Relaxed structures: I4/mmm In(101) on Fm-3m ErAs(100)

5 cells of In(101) on 3 of ErAs(100), with [1-3-1] along [001]; the film is strained by +3.6% and +0.0% in the plane and −2.9% along its normal. The learned potential PET-MAD placed the film on the substrate, for up to three pairs of terminations. DFT then relaxed up to 6 Å on each side of the interface, with the rest of the substrate held and the rest of the film rigid, and the same atoms of each slab alone.

The interface (As15Er15In25), relaxed in r2SCAN+rVV10:
55
Lattice="4.0578 4.0578 0 -8.1156 4.0578 0 0 0 38.4" pbc="T T F"
As -2.031 2.033 6.656
As 2.027 2.033 6.656
As -2.031 6.09 6.656
Er -0.004 0.005 6.803
Er -4.061 4.063 6.803
Er -0.004 4.063 6.803
As -0.004 0.002 9.638
Er -2.031 2.031 9.606
Er 2.027 2.031 9.606
As -4.062 4.06 9.638
As -0.004 4.06 9.638
Er -2.031 6.089 9.606
Er 0 0 12.529
As -2.029 2.029 12.529
As 2.029 2.029 12.529
Er -4.058 4.058 12.529
Er 0 4.058 12.529
As -2.029 6.087 12.529
Er -2.031 2.024 15.386
Er 2.026 2.026 15.369
As -4.06 4.053 15.398
As -0.004 4.056 15.399
As 4.055 4.056 15.383
Er -2.033 6.084 15.386
Er -8.109 4.063 18.182
Er -4.044 4.063 18.217
Er 0.006 4.069 18.218
As -6.078 6.091 18.246
As -2.02 2.038 18.284
As -2.019 6.097 18.287
In -1.617 1.007 21.05
In 1.732 1.741 21.042
In -2.998 6.511 21.059
In -3.944 3.342 21.476
In -0.71 4.111 21.475
In -4.989 7.138 23.799
In -0.065 2.216 23.943
In -5.831 3.946 23.956
In -2.538 4.82 24.009
In 0.811 5.516 23.999
In -1.875 2.965 26.583
In 1.371 3.777 26.583
In -7.556 4.588 26.583
In -4.31 5.4 26.583
In -1.064 6.211 26.583
In -1.312 1.058 29.138
In -3.746 3.493 29.138
In -0.5 4.304 29.138
In -6.181 5.927 29.138
In -2.935 6.739 29.138
In -3.178 1.609 31.79
In 0.068 2.421 31.79
In -5.613 4.044 31.79
In -2.367 4.856 31.79
In -4.801 7.29 31.79

The strained slab of I4/mmm In(101) alone (In25), relaxed in r2SCAN+rVV10:
25
Lattice="4.0578 4.0578 0 -8.1156 4.0578 0 0 0 24" pbc="T T F"
In -1.535 0.806 6.67
In -3.97 3.241 6.67
In -0.723 4.052 6.67
In -6.404 5.675 6.67
In -3.158 6.487 6.67
In -0.085 2.234 9.342
In -5.766 3.857 9.342
In -2.519 4.669 9.342
In 0.727 5.481 9.342
In -4.954 7.104 9.342
In -1.981 2.849 11.993
In 1.266 3.66 11.993
In -7.661 4.472 11.993
In -4.415 5.283 11.993
In -1.169 6.095 11.993
In -1.417 0.941 14.548
In -3.852 3.376 14.548
In -0.605 4.187 14.548
In -6.286 5.811 14.548
In -3.04 6.622 14.548
In -0.037 2.304 17.2
In -5.718 3.927 17.2
In -2.472 4.739 17.2
In 0.774 5.551 17.2
In -4.907 7.174 17.2
